Relaxed surfaces of Mg3Ag6In (P21/m)

Miller indices refer to the conventional cell with roughly a = 8.2 Å, b = 4.7 Å, c = 10.1 Å, beta = 107.4°. A slab's termination, or an adsorbate's site, needn't be the most stable one. Unless it was free, the lattice is the bulk crystal's, which may come from another functional.

A (10-2) slab (36 Ag, 6 In and 18 Mg atoms), relaxed in r2SCAN:
60
Lattice="4.698 0 0 0 16.4104 0 0 0 26.2949" pbc="T T F"
In 1.174 4.944 6.97
Mg 1.174 1.679 7.114
Ag 3.523 6.585 7.23
Mg 1.174 8.187 7.231
Mg 1.174 14.717 7.234
Ag 3.523 0.048 7.342
Ag 3.523 3.244 7.264
Ag 3.523 9.775 7.336
Ag 3.523 13.118 7.389
Ag 1.174 11.432 7.459
Ag 1.174 0.1 9.496
Mg 3.523 1.638 9.607
Ag 1.174 3.257 9.621
In 3.523 4.896 9.637
Mg 3.523 8.13 9.575
Mg 3.523 11.467 9.566
Ag 1.174 13.157 9.634
Ag 1.174 6.531 9.714
Ag 1.174 9.71 9.7
Ag 3.523 14.832 9.662
Ag 3.523 9.85 11.847
Mg 1.174 11.443 11.94
Ag 3.523 13.051 11.931
In 1.174 14.828 11.891
Ag 3.523 0.093 12.024
Mg 1.174 1.688 11.995
Ag 3.523 3.207 11.988
Ag 3.523 6.54 11.952
Mg 1.174 8.16 12.041
Ag 1.174 4.858 12.104
Ag 3.523 8.24 14.191
Mg 3.523 4.938 14.254
Ag 1.174 6.558 14.343
Ag 1.174 9.891 14.307
Mg 3.523 11.41 14.3
Ag 1.174 13.005 14.271
Ag 1.174 0.048 14.364
Mg 3.523 1.655 14.355
Ag 1.174 3.248 14.448
In 3.523 14.68 14.404
Ag 3.523 3.388 16.595
Ag 3.523 6.567 16.581
Ag 1.174 14.677 16.633
Mg 1.174 1.631 16.729
Mg 1.174 4.969 16.72
In 1.174 8.202 16.658
Ag 3.523 9.841 16.674
Mg 1.174 11.461 16.688
Ag 3.523 16.351 16.661
Ag 3.523 12.998 16.799
Ag 3.523 1.666 18.835
Ag 1.174 16.391 18.906
Ag 1.174 3.323 18.959
Ag 1.174 9.855 19.031
Ag 1.174 13.05 18.953
Mg 3.523 4.911 19.064
Ag 1.174 6.513 19.065
Mg 3.523 14.792 19.061
Mg 3.523 11.419 19.181
In 3.523 8.155 19.325

A (10-2) slab (36 Ag, 6 In and 18 Mg atoms), relaxed in r2SCAN:
60
Lattice="4.698 0 0 0 16.4104 0 0 0 26.2961" pbc="T T F"
In 3.523 14.761 6.981
Mg 3.523 11.485 7.052
Mg 3.523 1.544 7.179
Mg 3.523 4.907 7.176
Ag 3.523 8.186 7.306
Ag 1.174 9.965 7.34
Ag 1.174 13.139 7.324
Ag 1.174 3.178 7.442
Ag 1.174 6.462 7.355
Ag 1.174 16.331 7.421
Ag 3.523 3.261 9.516
Ag 3.523 9.984 9.499
Ag 3.523 13.097 9.456
Ag 3.523 16.298 9.517
Ag 3.523 6.449 9.589
In 1.174 8.223 9.594
Mg 1.174 1.519 9.731
Mg 1.174 4.872 9.652
Mg 1.174 11.579 9.658
Ag 1.174 14.682 9.812
Ag 3.523 1.594 11.828
Mg 3.523 14.732 11.833
Mg 3.523 4.834 11.932
Mg 3.523 11.502 11.873
Ag 1.174 3.286 11.997
Ag 1.174 6.489 12.022
In 3.523 8.195 11.958
Ag 1.174 9.914 12.078
Ag 1.174 13.054 12.142
Ag 1.174 16.329 12.083
Ag 3.523 9.867 14.213
Ag 3.523 13.142 14.154
Ag 3.523 16.283 14.218
In 1.174 1.591 14.338
Ag 3.523 3.296 14.274
Ag 3.523 6.499 14.299
Mg 1.174 4.951 14.364
Mg 1.174 14.694 14.423
Ag 1.174 8.192 14.468
Mg 1.174 11.465 14.463
Ag 3.523 11.514 16.484
Mg 3.523 4.914 16.644
Mg 3.523 8.267 16.565
Mg 3.523 14.617 16.638
In 3.523 1.562 16.702
Ag 1.174 3.337 16.707
Ag 1.174 6.524 16.78
Ag 1.174 9.898 16.779
Ag 1.174 13.099 16.84
Ag 1.174 16.213 16.797
Ag 3.523 3.324 18.941
Ag 3.523 6.607 18.854
Ag 3.523 9.865 18.875
Ag 1.174 1.6 18.99
Ag 3.523 13.057 18.972
Ag 3.523 16.231 18.957
Mg 1.174 4.879 19.12
Mg 1.174 8.242 19.117
Mg 1.174 14.711 19.244
In 1.174 11.435 19.315

A (010) slab (36 Ag, 6 In and 18 Mg atoms), relaxed in r2SCAN:
60
Lattice="8.0838 0 0 -2.8217 9.5492 0 0 0 26.145" pbc="T T F"
In 3.242 3.907 6.859
Mg 0.603 1.992 7.114
Mg 5.937 5.776 7.067
Mg 6.002 0.033 7.186
Ag 0.498 4.824 7.245
Ag 3.276 6.757 7.228
Ag 5.95 2.913 7.301
Ag 0.53 7.787 7.309
Ag -2.192 8.651 7.336
Ag 3.354 1.097 7.371
Ag 7.485 0.923 9.516
Ag 2.018 2.844 9.492
Mg -0.757 3.761 9.548
Ag 4.646 4.739 9.46
In 1.895 5.762 9.546
Ag -0.875 6.61 9.472
Mg 4.601 7.611 9.552
Ag 1.977 8.631 9.588
Mg -0.74 9.524 9.602
Ag 4.783 1.883 9.7
Mg 5.929 5.792 11.834
Ag 0.443 7.687 11.824
Mg 6.045 0.115 11.891
Mg 0.662 1.936 11.874
In 3.345 3.817 11.895
Ag 0.506 4.782 11.899
Ag 3.225 6.821 11.907
Ag -2.233 8.634 11.911
Ag 3.34 0.954 11.991
Ag 6.105 2.965 11.988
Ag 7.495 0.916 14.234
Ag 2.037 2.728 14.238
Ag 4.756 4.767 14.246
Ag -0.843 6.585 14.157
Ag 1.922 8.595 14.154
Ag 4.819 1.862 14.321
Mg -0.667 3.757 14.311
In 1.917 5.732 14.25
Mg 4.6 7.614 14.271
Mg -0.783 9.435 14.254
Ag 0.479 7.666 16.445
Mg 6.002 0.026 16.543
Ag 3.285 0.918 16.557
Mg 0.661 1.938 16.593
In 3.367 3.788 16.599
Mg 6.019 5.789 16.597
Ag -2.223 8.626 16.629
Ag 6.137 2.939 16.673
Ag 0.616 4.81 16.685
Ag 3.244 6.705 16.653
Ag 7.454 0.899 18.809
Ag 4.732 1.762 18.836
Ag -0.688 6.637 18.844
Ag 1.908 8.452 18.774
Ag 1.986 2.792 18.917
Ag 4.764 4.725 18.9
Mg 4.659 7.557 19.031
Mg -0.74 9.517 18.959
Mg -0.675 3.773 19.078
In 2.02 5.643 19.286

A (001) slab (24 Ag, 4 In and 12 Mg atoms), relaxed in r2SCAN:
40
Lattice="4.698 0 0 0 8.0838 0 0 0 33.4498" pbc="T T F"
Ag 1.174 7.473 7.582
Mg 3.523 0.914 8.143
In 1.174 4.674 8.218
Ag 3.523 6.25 8.96
Ag 1.174 2.012 9.079
Ag 3.523 3.495 9.881
Mg 1.174 7.489 10.209
Ag 3.523 0.836 10.979
Ag 1.174 4.766 11.123
Mg 3.523 6.137 11.859
Mg 1.174 2.091 11.963
Ag 3.523 3.448 12.746
Ag 1.174 7.433 12.981
Mg 3.523 0.737 13.783
Ag 1.174 4.707 13.934
Ag 3.523 6.183 14.722
Ag 1.174 1.926 14.843
In 3.523 3.453 15.613
Mg 1.174 7.301 15.804
Ag 3.523 0.638 16.591
Ag 1.174 4.624 16.859
Mg 3.523 6.045 17.646
In 1.174 1.809 17.837
Ag 3.523 3.336 18.606
Ag 1.174 7.162 18.728
Ag 3.523 0.555 19.516
Mg 1.174 4.525 19.667
Ag 3.523 5.913 20.469
Ag 1.174 1.814 20.704
Mg 3.523 3.171 21.487
Mg 1.174 7.208 21.59
Ag 3.523 0.496 22.327
Ag 1.174 4.426 22.47
Mg 3.523 5.857 23.241
Ag 1.174 1.767 23.569
Ag 3.523 3.25 24.371
Ag 1.174 7.096 24.49
In 3.523 0.588 25.232
Mg 1.174 4.348 25.307
Ag 3.523 5.873 25.868

A (113) slab (60 Ag, 10 In and 30 Mg atoms), relaxed in r2SCAN:
100
Lattice="9.3498 0 0 4.6421 16.6205 0 0 0 23.8478" pbc="T T F"
In 1.638 5 6.95
In 1.428 1.617 6.994
Mg 6.294 1.604 7.121
Mg 6.275 8.215 7.131
Mg 6.119 4.992 7.245
Mg 10.976 11.428 7.19
Mg 10.746 14.991 7.203
Ag 13.251 16.385 7.189
Ag 3.862 3.165 7.301
Ag 8.554 3.51 7.341
Ag 8.562 6.463 7.281
Ag 3.828 6.779 7.334
Ag 3.914 9.738 7.306
Mg 6.059 11.679 7.297
Ag 8.601 13.044 7.336
Ag 6.335 14.785 7.315
Ag 3.851 0.147 7.406
Ag 10.761 8.367 7.447
Ag 8.453 10.072 7.421
Ag 3.787 13.386 7.411
Ag 10.785 13.156 9.429
In 8.449 1.644 9.505
Ag 6.063 3.235 9.473
Mg 3.765 4.928 9.501
Ag 10.751 6.434 9.549
Mg 8.494 8.161 9.484
Ag 6.146 9.797 9.527
Ag 3.824 11.464 9.525
Mg 8.399 14.894 9.477
Ag 5.972 0.126 9.639
Ag 1.351 3.43 9.628
Ag 5.956 6.725 9.604
Ag 6.14 16.599 9.556
Mg 3.675 1.749 9.72
Mg 3.571 8.331 9.679
Ag 10.644 10.064 9.704
Mg 8.299 11.675 9.697
Ag 6.004 13.343 9.732
In 13.012 15.034 9.705
Ag 8.264 5.045 9.759
Ag 10.7 8.133 11.842
Ag 8.295 9.77 11.762
Mg 5.915 11.495 11.833
Mg 1.271 1.648 11.888
Ag 8.259 3.19 11.906
Mg 5.991 4.911 11.851
Ag 3.65 6.483 11.871
Ag 8.172 6.783 11.942
Ag 13.022 13.153 11.895
In 10.559 14.894 11.853
Ag 8.21 16.553 11.851
Ag 5.732 1.84 12.006
Ag 3.432 3.491 11.977
Mg 10.441 5.062 11.996
Mg 5.811 8.325 11.96
Ag 3.514 10.041 11.997
In 10.514 11.7 11.995
Ag 8.052 13.441 11.953
Mg 5.809 15.099 12.014
Ag 8.137 0.203 12.085
Ag 8.167 4.928 14.089
Mg 3.407 8.225 14.128
In 8.062 11.56 14.142
Ag 5.72 13.251 14.116
Ag 10.43 16.53 14.144
Mg 3.511 1.642 14.169
Ag 1.125 3.249 14.244
Ag 5.731 6.543 14.22
Ag 10.46 9.847 14.208
Mg 12.775 14.919 14.151
Ag 0.935 0.177 14.321
Ag 5.68 3.54 14.299
Mg 3.317 5.045 14.347
In 7.983 8.33 14.343
Ag 5.584 9.995 14.292
Ag 7.9 15.13 14.323
Mg 7.937 1.813 14.364
Ag 10.369 6.738 14.375
Mg 3.325 11.7 14.371
Ag 10.289 13.438 14.418
Ag 5.671 1.606 16.401
Ag 3.23 9.827 16.442
Ag 7.937 13.208 16.437
Ag 12.621 16.522 16.427
Ag 3.168 0.236 16.542
Ag 3.254 3.194 16.514
Ag 7.878 6.463 16.506
Ag 3.219 6.809 16.546
Ag 5.389 11.809 16.533
Ag 12.473 13.55 16.512
Ag 7.87 3.511 16.567
Mg 10.312 4.982 16.603
Mg 10.328 11.603 16.645
Mg 5.665 14.915 16.551
Mg 0.807 1.759 16.717
Mg 10.138 8.369 16.727
Ag 7.823 10.209 16.659
Mg 10.097 15.166 16.658
In 5.444 4.974 16.898
In 5.653 8.357 16.854

A (31-1) slab (60 Ag, 10 In and 30 Mg atoms), relaxed in r2SCAN:
100
Lattice="11.01 0 0 -2.9244 14.0929 0 0 0 23.8798" pbc="T T F"
In -0.811 9.553 6.938
In 2.152 11.23 6.987
Mg 3.189 1.127 7.124
Mg 6.05 2.696 7.187
Mg 9.212 3.953 7.2
Mg 1.113 5.543 7.155
Mg 4.251 6.859 7.211
Ag 1.796 8.358 7.228
Ag 6.771 5.453 7.318
Ag 9.513 6.804 7.274
Ag 4.546 9.708 7.34
Ag 5.368 12.446 7.35
Mg 8.069 13.944 7.312
Ag 2.868 13.955 7.291
Ag 8.486 1.212 7.423
Ag 0.791 2.688 7.384
Ag 3.476 3.98 7.424
Ag 7.868 11.089 7.364
Ag -0.516 12.403 7.387
Ag 7.023 8.299 7.476
Mg 0.176 7.623 9.43
Ag 1.643 0.628 9.499
Ag 7.628 3.432 9.516
Mg 5.126 4.802 9.504
Ag -0.431 4.892 9.513
Ag 2.668 6.236 9.515
Mg 6.222 10.467 9.515
Ag 4.451 2.021 9.614
Ag 10.176 2.014 9.586
Mg 8.056 6.325 9.591
Mg 3.067 9.068 9.609
Ag 8.784 9.102 9.586
Ag 0.558 10.417 9.566
Ag 3.671 11.802 9.611
In 1.118 13.219 9.615
Ag 6.609 13.318 9.738
In 7.016 0.595 9.759
Mg 1.996 3.441 9.765
Ag 5.48 7.617 9.753
Ag -1.938 11.933 9.86
Ag -1.297 7.094 11.759
Ag 1.432 8.414 11.804
Ag 4.709 9.831 11.814
Ag 3.645 4.219 11.859
In 9.055 4.245 11.884
Ag 1.17 5.566 11.858
Ag 6.413 5.649 11.876
Mg 7.162 8.445 11.87
Mg -0.964 9.95 11.947
Mg 2.116 11.139 11.933
Mg -2.756 14.067 11.878
Ag 8.673 1.347 12.003
Ag 2.907 1.431 12.022
Ag 0.431 2.778 12.021
In 6.031 2.751 11.995
Mg 3.908 7.023 12.002
Mg 5 12.645 12.01
Ag 7.453 11.258 12.066
Ag -0.28 12.675 12.075
Ag 2.448 13.995 12.121
Ag 3.09 9.156 14.02
Mg 2.081 3.556 14.115
In 8.07 6.402 14.121
Ag 5.553 7.772 14.141
Ag 6.682 13.473 14.127
Mg 7.031 0.671 14.289
Ag -0.374 4.976 14.266
Ag 4.91 4.982 14.294
In 0.034 7.87 14.265
Ag 8.491 9.287 14.269
Ag 0.594 10.673 14.314
Mg -1.915 12.021 14.27
Ag 3.378 11.987 14.294
Ag 1.409 0.76 14.365
Ag 4.507 2.105 14.366
Mg 9.96 2.194 14.376
Ag 7.459 3.564 14.364
Ag 2.434 6.369 14.381
Mg 5.94 10.623 14.364
Mg 0.976 13.466 14.449
Ag 5.139 12.79 16.404
Ag 0.6 3.016 16.455
Ag 3.286 4.309 16.496
Ag 6.601 5.784 16.456
Ag 6.794 8.644 16.53
Ag 1.668 8.687 16.493
Ag 4.294 10 16.516
Ag 7.616 11.382 16.539
Ag 5.573 0.192 16.606
Ag 8.315 1.543 16.562
Mg 4.093 7.146 16.568
Ag 9.294 7.135 16.589
Mg 10.835 0.138 16.669
Mg 2.963 1.453 16.725
Mg 5.875 3.044 16.679
Mg 9.037 4.301 16.693
Ag -0.644 12.732 16.652
Mg 0.887 5.869 16.756
In -1 9.86 16.892
In 1.963 11.536 16.942
